Relaxed point defects in Bi2Ti5O13 (P-1)

Each is one defect in a periodic cell, named by the atoms that it adds and removes. Nearby atoms may have rearranged, and its site needn't be the most stable one. Unless it was free, the lattice is the bulk crystal's, which may come from another functional.

Ti in place of one O atom (Bi12O77Ti31, charge +4), relaxed in r2SCAN+rVV10:
120
Lattice="-8.499 3.6607 -0.035 5.6368 7.3425 0.0325 1.1205 4.2121 -17.3605" pbc="T T T"
O 0.91 10.054 -17.352
O -2.493 13.029 -17.353
O -0.594 5.716 -17.342
O 1.859 6.217 -17.23
O -0.118 13.837 -17.238
O -2.895 7.115 -16.757
Ti -5.774 8.3 -16.803
O -3.837 10.723 -16.764
O 3.629 10.743 -16.657
Ti 4.259 8.943 -16.353
Ti -2.994 9.016 -16.414
Ti 3.288 12.621 -16.351
Ti -0.22 9.751 -15.898
Ti 0.413 6.144 -15.772
Ti -1.409 13.215 -15.783
O 0.317 7.959 -15.574
O -0.638 11.566 -15.558
O -4.754 8.559 -15.352
O 3.035 8.527 -15.063
O 2 12.374 -15.087
O -2.047 9.289 -14.867
O -3.034 13.099 -14.863
O -1.092 5.544 -14.835
O 1.612 6.26 -14.188
O 0.769 9.997 -14.153
O -0.328 13.671 -14.16
Ti 1.603 8.227 -13.986
Ti 0.63 11.934 -13.976
Ti -6.092 8.205 -13.852
Bi -2.153 7.181 -13.249
Bi -3.086 10.82 -13.245
Bi 4.422 10.851 -13.24
O 0.822 4.154 -12.751
O -0.124 7.784 -12.737
O -1.071 11.45 -12.72
O -4.864 8.58 -12.567
O 2.527 8.522 -12.417
O 1.584 12.233 -12.429
O -1.461 5.481 -11.959
O -2.368 9.144 -11.97
O 5.139 9.145 -11.945
Bi -0.337 9.555 -11.317
Bi 0.522 5.953 -11.218
Bi -1.342 13.165 -11.246
Ti -3.279 5.02 -10.773
Ti -4.216 8.687 -10.774
O -3.335 6.968 -10.68
Ti 3.316 8.69 -10.742
O -4.284 10.631 -10.68
O 3.235 10.635 -10.629
O 0.284 4.035 -9.927
O -0.648 7.682 -9.941
O -5.725 8.299 -9.904
O -1.61 11.346 -9.93
O 1.846 8.304 -9.792
O 0.868 11.996 -9.812
O -2.005 5.362 -9.189
O -2.97 9.024 -9.206
O 4.605 9.035 -9.161
Ti -1.382 3.573 -8.958
Ti -2.338 7.239 -8.952
Ti -3.29 10.909 -8.952
Ti 1.554 4.305 -8.421
Ti 0.607 7.976 -8.392
Ti -0.343 11.638 -8.396
O -6.353 6.175 -8.22
O 1.217 6.183 -8.191
O 0.255 9.847 -8.179
O -2.628 3.217 -7.589
O -3.6 6.897 -7.611
O 3.966 6.907 -7.539
O -0.124 3.871 -7.428
O -1.082 7.516 -7.437
O -2.029 11.188 -7.432
O -4.951 4.583 -6.775
O 2.569 4.584 -6.735
O 1.611 8.247 -6.714
Ti -5.051 6.523 -6.616
Ti 2.499 6.522 -6.573
Ti 1.548 10.198 -6.578
Bi -0.358 2.032 -6.08
Bi -1.323 5.698 -6.079
Bi -2.284 9.387 -6.045
O -6.834 6.061 -5.381
O 0.689 6.081 -5.364
O -0.261 9.779 -5.337
O -3.22 2.971 -4.975
O -4.185 6.705 -4.987
O 3.317 6.654 -4.906
O -0.634 3.738 -4.595
O -1.6 7.445 -4.603
O -2.593 11.098 -4.583
Bi -6.278 4.422 -3.967
Bi 1.332 4.439 -3.992
Bi 0.373 8.098 -3.997
Ti -2.3 3.328 -3.431
Ti -3.25 6.967 -3.432
Ti 4.214 6.967 -3.33
O -2.446 5.227 -3.211
O -1.552 1.54 -3.125
O -3.443 8.884 -3.14
O 0.266 5.9 -2.497
O 1.167 2.261 -2.415
O -3.812 2.953 -2.39
O -4.758 6.558 -2.397
O -0.711 9.502 -2.415
O 2.778 6.579 -2.27
O -1.115 3.617 -1.756
O -2.074 7.269 -1.76
O -2.974 10.957 -1.72
Ti -0.558 1.822 -1.495
Ti -1.372 5.504 -1.531
Ti -2.442 9.114 -1.501
Ti -4.977 2.549 -1.131
Ti -5.974 6.371 -1.131
Ti 1.512 6.279 -0.989
O -5.522 4.437 -0.742
O 2.086 4.463 -0.671
O 1.148 8.135 -0.682
O -2.597 5.184 -0.03

Ti in place of one O atom (Bi12O77Ti31, charge +6), loosely relaxed in r2SCAN+rVV10:
120
Lattice="-8.499 3.6607 -0.035 5.6368 7.3425 0.0325 1.1205 4.2121 -17.3605" pbc="T T T"
O -0.524 5.708 -17.317
O -2.429 13.131 -17.343
O -2.891 7.055 -16.711
Ti -3.088 8.898 -16.603
O -3.651 10.803 -16.562
O 3.684 10.785 -16.621
Ti 4.374 9.054 -16.48
Ti 3.413 12.64 -16.329
Ti 0.686 6.069 -15.871
Ti -0.136 9.695 -15.917
Ti -1.146 13.453 -15.906
O -7.039 7.981 -15.613
O 0.577 7.965 -15.61
O -0.811 11.536 -15.396
O -4.253 8.747 -15.023
O -1.77 9.066 -14.959
O -0.992 5.779 -14.873
O 3.337 8.653 -14.858
O 2.155 12.362 -14.927
O -2.836 13.151 -14.912
Bi -2.871 10.927 -14.352
O -5.769 6.336 -14.182
Ti -5.758 8.349 -14.17
O 0.875 10.038 -14.246
O 1.868 6.361 -14.135
Ti 1.762 8.275 -14.049
Ti 0.715 11.908 -13.959
Bi -2.03 7.321 -13.562
Bi 4.586 10.673 -13.398
O -0.072 7.772 -12.787
O 0.89 4.1 -12.729
O -1.118 11.572 -12.685
O -4.965 8.168 -12.421
O 2.275 8.765 -12.297
O 1.364 12.284 -12.184
O -1.437 5.472 -12.009
O 4.978 9 -11.979
O -2.502 9.341 -11.92
Bi -6.167 6.435 -11.671
Ti -2.435 11.164 -11.474
Bi 0.627 5.812 -11.255
Bi 0.153 9.26 -11.244
Ti -2.86 5.138 -10.948
Ti -4.113 8.7 -10.765
Ti 3.327 8.773 -10.725
O -4.258 10.673 -10.603
O -3.48 6.919 -10.524
O 3.101 10.66 -10.526
O -5.776 8.373 -9.968
O 0.241 4.089 -9.901
O -0.671 7.658 -9.924
O -1.575 11.366 -9.876
O 1.769 8.269 -9.845
O -2.013 5.378 -9.209
O -3.039 9.023 -9.132
O 4.503 9.036 -9.122
Ti -1.368 3.568 -8.833
Ti -2.351 7.255 -8.827
Ti -3.474 10.881 -8.717
Ti 1.556 4.245 -8.457
O -6.182 6.13 -8.352
Ti 0.57 7.911 -8.338
O 0.31 9.948 -8.274
Ti -0.598 11.57 -8.165
O 1.132 6.147 -8.149
O 3.759 6.9 -7.556
O -2.68 3.352 -7.53
O -3.565 6.796 -7.515
O -0.077 3.731 -7.42
O -1.098 7.572 -7.392
O -2.164 11.192 -7.317
O 2.566 4.553 -6.771
O 1.573 8.258 -6.705
O -5.126 4.543 -6.608
Ti -5.073 6.514 -6.554
Ti 1.518 10.193 -6.536
Ti 2.336 6.448 -6.423
Bi -1.327 5.633 -5.932
Bi -0.468 2.006 -5.837
Bi -2.393 9.19 -5.726
O -6.895 6.099 -5.349
O 0.712 6.051 -5.315
O -0.309 9.705 -5.295
O -3.261 3 -4.954
O -4.24 6.737 -4.939
O 3.357 6.661 -4.936
O -2.556 11.122 -4.556
O -0.666 3.816 -4.538
O -1.577 7.379 -4.542
Bi -6.186 4.356 -4.054
Bi 1.356 4.321 -3.866
Bi 0.408 8.075 -3.91
Ti -2.405 3.302 -3.311
Ti -3.384 6.954 -3.286
Ti 4.206 6.99 -3.273
O -3.369 8.912 -3.261
O -1.534 1.562 -3.186
O -2.542 5.222 -3.147
O 1.196 2.286 -2.456
O 0.255 5.914 -2.468
O -0.704 9.548 -2.479
O -3.876 2.882 -2.349
O 2.759 6.525 -2.292
O -4.847 6.671 -2.286
O -1.134 3.617 -1.769
O -2.116 7.289 -1.761
O -3.035 10.954 -1.78
Ti -0.489 1.837 -1.466
Ti -1.412 5.516 -1.535
Ti -2.372 9.17 -1.518
Ti -5.101 2.544 -1.027
Ti -6.125 6.245 -1.01
Ti 1.481 6.301 -0.977
O -5.388 4.486 -0.706
O 1.223 8.146 -0.66
O 2.113 4.463 -0.575
O 0.754 2.146 0.004
O -2.555 5.167 -0.017
O -0.2 5.927 -0.008
O -1.123 9.441 0.001

Ti in place of one O atom (Bi12O77Ti31, charge -2), loosely relaxed in r2SCAN+rVV10:
120
Lattice="-8.499 3.6607 -0.035 5.6368 7.3425 0.0325 1.1205 4.2121 -17.3605" pbc="T T T"
O -2.501 13.114 -17.366
O -0.103 13.811 -17.306
O -2.88 7.086 -16.756
O -3.801 10.759 -16.803
O 3.653 10.728 -16.62
Ti -3.135 8.976 -16.547
Ti 4.293 8.926 -16.373
Ti 3.395 12.676 -16.368
Ti 0.573 6.096 -16.041
Ti -0.269 9.727 -15.889
Ti -1.33 13.384 -15.864
O 0.398 7.928 -15.677
O -0.648 11.603 -15.596
O 1.075 4.248 -15.291
O -4.392 8.705 -15.203
O 2.063 12.272 -15.068
O 3.056 8.538 -15.04
O -1.118 5.804 -14.921
O -1.932 9.213 -14.913
O -2.972 12.826 -14.889
O 1.812 6.278 -14.245
Ti -5.744 8.234 -14.164
O 0.746 9.949 -14.197
O -0.198 13.661 -14.185
Ti 1.569 8.208 -13.989
Ti 0.635 11.909 -14.03
Ti 0.18 5.335 -13.507
Bi -2.241 7.408 -13.415
Bi 4.021 10.615 -13.412
Bi -3.064 10.955 -13.44
O -0.14 7.49 -12.96
O -1.115 11.466 -12.827
O -4.916 8.354 -12.496
O 1.502 12.123 -12.385
O 2.372 8.348 -12.322
O -1.47 5.404 -12.09
O 4.966 9.111 -12.05
O -2.386 9.163 -12.004
Bi -7.191 6.602 -11.803
Bi -0.457 9.878 -11.299
Ti -3.211 5.029 -10.853
Bi 0.484 6.022 -10.897
Ti 3.314 8.634 -10.75
Ti -4.253 8.68 -10.773
O -4.267 10.605 -10.659
O -3.361 6.956 -10.626
O 3.213 10.59 -10.586
O 0.296 3.949 -9.912
O -5.822 8.394 -9.917
O -1.53 11.095 -9.855
O -0.808 8.087 -9.815
O 1.888 8.231 -9.694
O 1.007 11.92 -9.723
O -1.834 5.408 -9.286
O 4.628 9.006 -9.169
O -3.163 8.979 -9.086
Ti -1.406 3.529 -8.953
Ti -2.334 7.255 -8.941
Ti -3.27 10.884 -8.912
Ti -0.307 11.663 -8.46
Ti 1.556 4.28 -8.356
Ti 0.563 8 -8.388
O -6.293 6.171 -8.21
O 1.175 6.143 -8.053
O 0.275 9.85 -8.074
O -2.651 3.264 -7.602
O -3.559 6.775 -7.591
O 3.942 6.957 -7.522
O -0.107 3.803 -7.416
O -1.082 7.474 -7.383
O -2.04 11.223 -7.391
O -4.989 4.562 -6.706
O 2.651 4.574 -6.745
O 1.63 8.258 -6.684
Ti -5.016 6.493 -6.582
Ti 2.49 6.532 -6.55
Ti 1.538 10.197 -6.54
Bi -0.361 2.016 -5.977
Bi -1.314 5.701 -5.985
Bi -2.245 9.399 -5.997
O -6.822 6.088 -5.372
O 0.724 6.069 -5.313
O -0.226 9.735 -5.308
O -3.212 3.04 -4.96
O -4.146 6.673 -4.974
O 3.353 6.639 -4.905
O -0.611 3.774 -4.557
O -1.57 7.427 -4.56
O -2.52 11.103 -4.581
Bi -6.195 4.444 -3.964
Bi 1.338 4.424 -3.903
Bi 0.385 8.079 -3.9
Ti -2.384 3.279 -3.311
Ti -3.336 6.968 -3.315
Ti 4.198 6.968 -3.281
O -1.519 1.551 -3.21
O -3.455 8.884 -3.154
O -2.492 5.212 -3.145
O 1.215 2.232 -2.55
O 0.263 5.92 -2.49
O -0.712 9.542 -2.472
O -4.814 6.57 -2.382
O -3.843 2.845 -2.343
O 2.751 6.607 -2.256
O -1.09 3.613 -1.763
O -2.071 7.292 -1.758
O -2.986 10.947 -1.825
Ti -0.449 1.836 -1.492
Ti -1.397 5.514 -1.508
Ti -2.398 9.184 -1.459
Ti -5.138 2.568 -0.999
Ti -6.089 6.263 -1.017
Ti 1.491 6.286 -0.913
O -5.355 4.461 -0.798
O 2.074 4.451 -0.686
O 1.1 8.126 -0.655
O -1.722 1.38 -0.138
O 0.826 2.012 -0.032
O -2.586 5.188 -0.038
O -0.2 5.835 -0.002

Ti in place of one O atom (Bi12O77Ti31, charge +3, atomic moments summing to 0.9 μB), relaxed in r2SCAN+rVV10:
120
Lattice="-8.499 3.6607 -0.035 5.6368 7.3425 0.0325 1.1205 4.2121 -17.3605" pbc="T T T"
O 0.904 10.053 -17.351
O -2.496 13.059 -17.36
O -0.578 5.681 -17.349
O 1.862 6.308 -17.302
O -0.083 13.777 -17.295
Ti -5.861 8.284 -16.801
O -3.838 10.735 -16.753
O -2.889 7.106 -16.745
O 3.634 10.745 -16.656
Ti 4.288 8.946 -16.356
Ti -3.029 9.007 -16.425
Ti 3.318 12.629 -16.348
Ti -0.234 9.744 -15.888
Ti 0.471 6.138 -15.804
Ti -1.368 13.238 -15.806
O 0.348 7.971 -15.576
O -0.609 11.567 -15.558
O -4.769 8.556 -15.373
O 2.033 12.352 -15.069
O 3.052 8.561 -15.049
O -2.059 9.286 -14.873
O -3.009 13.098 -14.872
O -1.072 5.567 -14.843
O 1.633 6.273 -14.174
O 0.751 9.99 -14.128
O -0.306 13.665 -14.146
Ti 1.613 8.228 -13.998
Ti 0.639 11.931 -13.984
Ti -6.075 8.207 -13.872
Bi -2.142 7.16 -13.282
Bi -3.088 10.814 -13.259
Bi 4.441 10.844 -13.284
O 0.828 4.156 -12.765
O -0.128 7.772 -12.742
O -1.079 11.446 -12.721
O -4.858 8.581 -12.569
O 2.514 8.522 -12.403
O 1.575 12.219 -12.414
O -1.465 5.472 -11.969
O -2.367 9.138 -11.984
O 5.131 9.153 -11.955
Bi -0.335 9.553 -11.34
Bi -1.35 13.164 -11.259
Bi 0.516 5.949 -11.232
Ti -3.274 5.018 -10.775
Ti -4.207 8.687 -10.777
O -3.335 6.966 -10.674
Ti 3.32 8.691 -10.745
O -4.275 10.632 -10.685
O 3.23 10.631 -10.609
O 0.288 4.034 -9.929
O -0.641 7.682 -9.943
O -5.719 8.305 -9.903
O -1.605 11.349 -9.933
O 1.863 8.292 -9.776
O 0.879 11.999 -9.797
O -1.991 5.364 -9.189
O -2.963 9.025 -9.211
O 4.615 9.035 -9.161
Ti -1.382 3.572 -8.95
Ti -2.334 7.237 -8.947
Ti -3.288 10.91 -8.945
Ti 1.555 4.305 -8.424
Ti 0.607 7.977 -8.398
Ti -0.344 11.637 -8.4
O -6.352 6.175 -8.223
O 1.21 6.178 -8.183
O 0.259 9.847 -8.182
O -2.63 3.216 -7.588
O -3.606 6.893 -7.621
O 3.954 6.901 -7.551
O -0.119 3.86 -7.426
O -1.086 7.521 -7.432
O -2.03 11.178 -7.432
O -4.954 4.581 -6.774
O 2.576 4.584 -6.739
O 1.615 8.247 -6.718
Ti -5.054 6.521 -6.612
Ti 2.493 6.521 -6.57
Ti 1.542 10.196 -6.574
Bi -0.367 2.047 -6.057
Bi -1.324 5.715 -6.046
Bi -2.285 9.385 -6.029
O -6.835 6.068 -5.384
O 0.695 6.079 -5.36
O -0.257 9.77 -5.347
O -3.229 2.977 -4.974
O -4.179 6.7 -4.993
O 3.326 6.663 -4.909
O -0.644 3.747 -4.586
O -1.602 7.447 -4.59
O -2.583 11.097 -4.571
Bi -6.272 4.431 -3.957
Bi 1.323 4.436 -3.971
Bi 0.368 8.109 -3.98
Ti -2.349 3.319 -3.397
Ti -3.301 6.958 -3.395
Ti 4.205 6.969 -3.324
O -2.468 5.224 -3.199
O -1.553 1.541 -3.132
O -3.456 8.887 -3.137
O 1.163 2.263 -2.463
O 0.26 5.896 -2.488
O -0.715 9.512 -2.455
O -3.841 2.938 -2.375
O -4.795 6.551 -2.394
O 2.769 6.589 -2.269
O -1.131 3.619 -1.755
O -2.085 7.267 -1.761
O -2.95 10.967 -1.701
Ti -0.548 1.837 -1.498
Ti -1.381 5.507 -1.523
Ti -2.434 9.116 -1.5
Ti -5.031 2.543 -1.091
Ti -6.027 6.344 -1.093
Ti 1.51 6.28 -0.969
O -5.516 4.44 -0.728
O 2.103 4.471 -0.676
O 1.152 8.135 -0.676
O -2.608 5.182 -0.023

Ti in place of one O atom (Bi12O77Ti31, charge +5, atomic moments summing to 0.6 μB), relaxed in r2SCAN+rVV10:
120
Lattice="-8.499 3.6607 -0.035 5.6368 7.3425 0.0325 1.1205 4.2121 -17.3605" pbc="T T T"
O -0.615 5.732 -17.359
O 0.907 10.056 -17.345
O 1.83 6.215 -17.22
O -0.142 13.821 -17.226
Ti -5.768 8.3 -16.882
O -2.914 7.117 -16.763
O -3.855 10.712 -16.768
O 3.623 10.742 -16.658
Ti -3.003 9.014 -16.402
Ti 4.232 8.942 -16.345
Ti 3.268 12.613 -16.343
Ti -0.226 9.753 -15.928
Ti 0.374 6.2 -15.803
Ti -1.422 13.148 -15.813
O 0.245 7.964 -15.544
O -0.705 11.53 -15.522
O -4.81 8.543 -15.39
O 3.006 8.509 -15.075
O 1.968 12.379 -15.1
O -2.076 9.274 -14.859
O -3.041 13.106 -14.874
O -1.093 5.528 -14.848
O 1.609 6.225 -14.267
O 0.799 10.006 -14.191
O -0.339 13.705 -14.242
Ti 1.595 8.232 -13.956
Ti 0.627 11.937 -13.95
Ti -6.048 8.219 -13.822
Bi -2.135 7.204 -13.23
Bi -3.065 10.857 -13.228
Bi 4.439 10.873 -13.216
O 0.851 4.162 -12.748
O -0.099 7.792 -12.728
O -1.047 11.477 -12.714
O -4.859 8.569 -12.553
O 2.55 8.486 -12.424
O 1.59 12.265 -12.437
O -1.445 5.486 -11.951
O -2.362 9.156 -11.962
O 5.151 9.155 -11.929
Bi -0.342 9.569 -11.269
Bi 0.528 5.964 -11.186
Bi -1.341 13.189 -11.203
Ti -3.272 5.025 -10.763
O -3.324 6.972 -10.674
Ti -4.198 8.693 -10.733
Ti 3.323 8.689 -10.729
O -4.279 10.631 -10.669
O 3.235 10.634 -10.634
O 0.291 4.028 -9.923
O -0.645 7.683 -9.936
O -5.715 8.298 -9.893
O -1.604 11.338 -9.927
O 1.846 8.306 -9.795
O 0.871 11.996 -9.816
O -2.001 5.36 -9.189
O -2.965 9.024 -9.191
O 4.608 9.035 -9.159
Ti -1.38 3.571 -8.952
Ti -2.333 7.231 -8.935
Ti -3.285 10.914 -8.936
Ti 1.553 4.305 -8.404
Ti 0.611 7.977 -8.382
Ti -0.337 11.639 -8.387
O -6.353 6.174 -8.222
O 1.222 6.183 -8.194
O 0.255 9.846 -8.181
O -2.629 3.214 -7.594
O -3.6 6.895 -7.609
O 3.968 6.909 -7.533
O -0.125 3.874 -7.425
O -1.077 7.512 -7.432
O -2.024 11.193 -7.427
O -4.947 4.582 -6.773
O 2.568 4.582 -6.726
O 1.61 8.246 -6.707
Ti -5.052 6.52 -6.61
Ti 2.5 6.522 -6.57
Ti 1.55 10.197 -6.576
Bi -0.349 2.016 -6.074
Bi -1.317 5.68 -6.074
Bi -2.274 9.374 -6.044
O -6.827 6.056 -5.376
O 0.692 6.08 -5.362
O -0.256 9.781 -5.334
O -3.215 2.976 -4.979
O -4.182 6.707 -4.988
O 3.316 6.659 -4.904
O -0.628 3.737 -4.596
O -1.596 7.445 -4.606
O -2.588 11.096 -4.582
Bi -6.27 4.409 -3.964
Bi 1.343 4.428 -3.998
Bi 0.384 8.085 -4.009
Ti -2.291 3.33 -3.442
Ti -3.239 6.969 -3.443
Ti 4.224 6.968 -3.343
O -2.441 5.227 -3.218
O -3.437 8.887 -3.151
O -1.546 1.54 -3.136
O 0.269 5.9 -2.497
O 1.166 2.27 -2.412
O -3.805 2.956 -2.395
O -4.748 6.563 -2.399
O -0.71 9.499 -2.412
O 2.791 6.581 -2.269
O -1.116 3.621 -1.757
O -2.072 7.266 -1.763
O -2.963 10.96 -1.703
Ti -0.564 1.826 -1.508
Ti -1.373 5.505 -1.545
Ti -2.447 9.109 -1.514
Ti -4.962 2.53 -1.149
Ti -5.968 6.39 -1.148
Ti 1.523 6.282 -1.009
O -5.549 4.429 -0.772
O 2.074 4.466 -0.673
O 1.142 8.128 -0.686
O -2.604 5.186 -0.029
O -3.626 8.792 -0.008

Ti in place of one O atom (Bi12O77Ti31, charge -1, atomic moments summing to 0.9 μB), loosely relaxed in r2SCAN+rVV10:
120
Lattice="-8.499 3.6607 -0.035 5.6368 7.3425 0.0325 1.1205 4.2121 -17.3605" pbc="T T T"
O -2.496 13.103 -17.357
O -0.093 13.797 -17.313
O -2.88 7.082 -16.777
O -3.81 10.743 -16.768
Ti -3.106 8.973 -16.562
O 3.666 10.742 -16.626
Ti 4.298 8.934 -16.364
Ti 3.353 12.653 -16.374
Ti 0.613 6.098 -16.043
Ti -0.244 9.731 -15.885
Ti -1.318 13.384 -15.86
O 0.437 7.929 -15.647
O -0.648 11.599 -15.579
O 1.091 4.284 -15.282
O -4.366 8.622 -15.202
O 2.065 12.304 -15.062
O -1.115 5.827 -14.965
O 3.069 8.556 -15.016
O -1.926 9.208 -14.91
O -2.969 12.835 -14.873
O 1.833 6.279 -14.181
Ti -5.722 8.249 -14.169
O 0.755 9.963 -14.181
O -0.227 13.67 -14.152
Ti 1.574 8.225 -13.978
Ti 0.612 11.921 -14.024
Ti 0.157 5.358 -13.525
Bi -2.241 7.437 -13.445
Bi 4.028 10.596 -13.399
Bi -3.058 10.964 -13.441
O -0.138 7.486 -12.949
O -1.105 11.461 -12.813
O -4.903 8.357 -12.5
O 1.508 12.119 -12.387
O 2.38 8.385 -12.312
O -1.453 5.378 -12.107
O 4.972 9.116 -12.03
O -2.383 9.16 -12.002
Bi -7.193 6.588 -11.777
Bi -0.456 9.865 -11.292
Bi 0.431 5.999 -10.894
Ti -3.234 5.02 -10.846
Ti -4.248 8.674 -10.777
Ti 3.297 8.624 -10.721
O -4.272 10.599 -10.653
O -3.357 6.946 -10.626
O 3.2 10.58 -10.575
O 0.29 3.929 -9.923
O -5.824 8.371 -9.933
O -1.533 11.095 -9.858
O -0.776 8.018 -9.816
O 1.868 8.208 -9.689
O 0.996 11.924 -9.725
O -1.829 5.4 -9.297
O 4.617 9 -9.156
O -3.143 8.972 -9.095
Ti -1.416 3.521 -8.946
Ti -2.339 7.244 -8.936
Ti -3.27 10.876 -8.913
Ti -0.324 11.667 -8.452
Ti 1.556 4.281 -8.366
Ti 0.559 8.02 -8.354
O -6.297 6.171 -8.215
O 1.162 6.151 -8.086
O 0.268 9.857 -8.076
O -2.662 3.277 -7.602
O -3.556 6.766 -7.583
O 3.938 6.943 -7.53
O -0.109 3.804 -7.428
O -1.087 7.486 -7.377
O -2.044 11.222 -7.394
O 2.64 4.575 -6.763
O -5.002 4.567 -6.706
O 1.631 8.264 -6.677
Ti -5.022 6.496 -6.581
Ti 2.486 6.529 -6.555
Ti 1.534 10.208 -6.53
Bi -0.366 2.015 -5.985
Bi -1.317 5.695 -5.986
Bi -2.259 9.391 -5.99
O -6.829 6.088 -5.377
O 0.722 6.069 -5.326
O -0.235 9.74 -5.31
O -3.221 3.047 -4.963
O -4.165 6.678 -4.967
O 3.352 6.629 -4.919
O -0.619 3.775 -4.568
O -1.577 7.428 -4.563
O -2.526 11.11 -4.585
Bi -6.202 4.439 -3.968
Bi 1.336 4.419 -3.91
Bi 0.381 8.085 -3.903
Ti -2.389 3.292 -3.312
Ti -3.329 6.974 -3.322
Ti 4.197 6.955 -3.294
O -1.528 1.546 -3.219
O -2.494 5.219 -3.153
O -3.44 8.884 -3.168
O 1.213 2.246 -2.541
O 0.268 5.918 -2.493
O -0.716 9.546 -2.478
O -3.85 2.854 -2.351
O -4.818 6.592 -2.373
O 2.756 6.595 -2.267
O -1.091 3.611 -1.789
O -2.067 7.288 -1.76
O -2.999 10.95 -1.827
Ti -0.461 1.816 -1.542
Ti -1.39 5.514 -1.516
Ti -2.397 9.172 -1.452
Ti -5.143 2.569 -1.008
Ti -6.058 6.267 -1.015
Ti 1.492 6.279 -0.929
O -5.36 4.471 -0.787
O 2.093 4.452 -0.664
O 1.118 8.125 -0.669
O -1.695 1.444 -0.114
O 0.797 2.055 -0.07
O -2.573 5.183 -0.034
O -0.195 5.841 -0.004

Ti in place of one Bi atom (Bi11O78Ti31, charge +1), loosely relaxed in r2SCAN+rVV10:
120
Lattice="-8.499 3.6607 -0.035 5.6368 7.3425 0.0325 1.1205 4.2121 -17.3605" pbc="T T T"
O 0.89 10.022 -17.351
O -0.553 5.713 -17.346
O -1.512 9.381 -17.303
O -2.473 13.064 -17.33
O -3.891 10.753 -16.752
O -2.882 7.113 -16.704
O 3.688 10.749 -16.651
Ti 4.343 8.93 -16.371
Ti -3.231 9.001 -16.366
Ti 3.425 12.639 -16.42
Ti 0.678 6.084 -15.857
Ti -0.282 9.784 -15.883
Ti -1.225 13.4 -15.884
O -0.436 11.681 -15.661
O 1.266 4.264 -15.551
O 0.282 7.963 -15.528
O -4.444 8.621 -15.041
O 3.097 8.667 -15.008
O 2.254 12.41 -14.97
O -0.982 5.661 -14.877
O -2.078 9.737 -14.825
O -2.859 12.764 -14.834
O -5.789 6.342 -14.253
O 1.719 6.346 -14.181
O 0.817 10.047 -14.226
Ti -5.925 8.244 -14.067
Ti 0.767 11.977 -14.072
Ti 1.612 8.284 -14.029
Bi -2.066 6.943 -13.48
Bi 4.536 10.53 -13.425
Ti -2.509 10.862 -13.341
O 0.795 4.001 -12.767
O -0.165 7.794 -12.764
O -0.938 11.474 -12.842
O -5.161 8.513 -12.402
O 2.432 8.625 -12.399
O 1.558 12.314 -12.419
O -1.475 5.426 -12.068
O 5.194 8.819 -12.129
O -2.511 9.471 -12.116
Bi 0.548 5.744 -11.378
Bi -0.399 9.407 -11.267
Bi -1.381 13.22 -11.241
Ti -3.249 5.019 -10.824
Ti -4.257 8.696 -10.82
Ti 3.276 8.668 -10.756
O -3.293 6.998 -10.712
O 3.291 10.632 -10.677
O 4.017 6.927 -10.47
O 0.325 3.949 -9.983
O -0.663 7.666 -9.955
O -1.627 11.385 -9.921
O -5.658 8.196 -9.802
O 1.763 8.419 -9.823
O 0.916 11.981 -9.795
O -1.967 5.358 -9.242
O -2.904 9.047 -9.245
O 4.601 9.035 -9.213
Ti -1.409 3.564 -8.953
Ti -2.368 7.241 -8.967
Ti -3.311 10.904 -8.945
Ti 1.571 4.285 -8.397
Ti 0.585 7.945 -8.398
Ti -0.347 11.622 -8.431
O -6.374 6.145 -8.195
O 1.234 6.173 -8.233
O 0.2 9.826 -8.162
O -3.632 6.887 -7.651
O 2.963 10.533 -7.615
O -0.141 3.853 -7.458
O 3.967 6.891 -7.525
O -1.089 7.475 -7.448
O -2.04 11.185 -7.412
O -4.958 4.567 -6.775
O 2.573 4.573 -6.737
O 1.615 8.234 -6.747
Ti -5.058 6.498 -6.593
Ti 2.489 6.515 -6.554
Ti 1.521 10.182 -6.564
Bi -0.367 2.068 -6.011
Bi -1.359 5.736 -5.987
Bi -2.298 9.431 -6.015
O -6.834 6.079 -5.373
O 0.691 6.077 -5.357
O -0.253 9.752 -5.339
O -3.23 2.991 -4.996
O -4.161 6.649 -5.001
O 3.331 6.639 -4.928
O -0.666 3.771 -4.57
O -1.616 7.429 -4.556
O -2.581 11.109 -4.573
Bi -6.257 4.449 -3.947
Bi 1.272 4.478 -3.917
Bi 0.318 8.14 -3.894
Ti -2.433 3.279 -3.326
Ti -3.375 6.956 -3.327
Ti 4.158 6.958 -3.283
O -2.545 5.2 -3.139
O -3.5 8.87 -3.146
O 4.043 8.877 -3.118
O 1.15 2.2 -2.477
O 0.199 5.886 -2.455
O -0.748 9.555 -2.468
O -3.924 2.886 -2.367
O -4.883 6.549 -2.394
O 2.67 6.578 -2.311
O -1.174 3.595 -1.769
O -2.132 7.262 -1.756
O -3.081 10.934 -1.772
Ti -0.509 1.814 -1.483
Ti -1.479 5.472 -1.469
Ti -2.418 9.154 -1.477
Ti -5.126 2.619 -0.955
Ti -6.103 6.265 -1.009
Ti 1.455 6.265 -0.937
O -5.424 4.482 -0.665
O 2.118 4.477 -0.662
O 1.151 8.145 -0.628
O 0.712 2.188 0.007
O -1.195 9.55 -0.012
